Relaxed structures: P63/mmc La(0001) on P2/c YTaO4(001)

9 cells of La(0001) on 4 of YTaO4(001), with [2-1-10] along [010]; the film is strained by +4.9% and −3.4% in the plane and −0.9% along its normal. The learned potential PET-MAD placed the film on the substrate, for up to three pairs of terminations. DFT then relaxed up to 6 Å on each side of the interface, with the rest of the substrate held and the rest of the film rigid, and the same atoms of each slab alone.

The strained slab of P63/mmc La(0001) alone (La36), relaxed in r2SCAN+rVV10:
36
Lattice="0 10.8633 0 -10.2164 -5.4317 0 0 0 22.4" pbc="T T F"
La -7.201 -2.006 6.935
La -3.764 -0.224 6.934
La -7.221 1.577 6.93
La -0.397 1.582 6.931
La -3.801 3.428 6.937
La -7.177 5.215 6.934
La -0.353 5.206 6.922
La -3.804 7.01 6.928
La -0.379 8.864 6.944
La -8.665 -3.973 9.702
La -5.244 -2.157 9.729
La -8.666 -0.34 9.734
La -1.857 -0.339 9.736
La -5.259 1.458 9.701
La -8.65 3.276 9.73
La -1.845 3.279 9.726
La -5.257 5.097 9.738
La -1.846 6.892 9.693
La -7.21 -2.336 12.768
La -3.805 -0.525 12.768
La -7.21 1.285 12.768
La -0.399 1.285 12.768
La -3.805 3.096 12.768
La -7.21 4.906 12.768
La -0.399 4.906 12.768
La -3.805 6.717 12.768
La -0.399 8.527 12.768
La -9.629 -2.275 15.501
La -6.223 -0.464 15.501
La -9.629 1.347 15.501
La -2.818 1.347 15.501
La -6.223 3.157 15.501
La -9.629 4.968 15.501
La -2.818 4.968 15.501
La -6.223 6.778 15.501
La -2.818 8.589 15.501
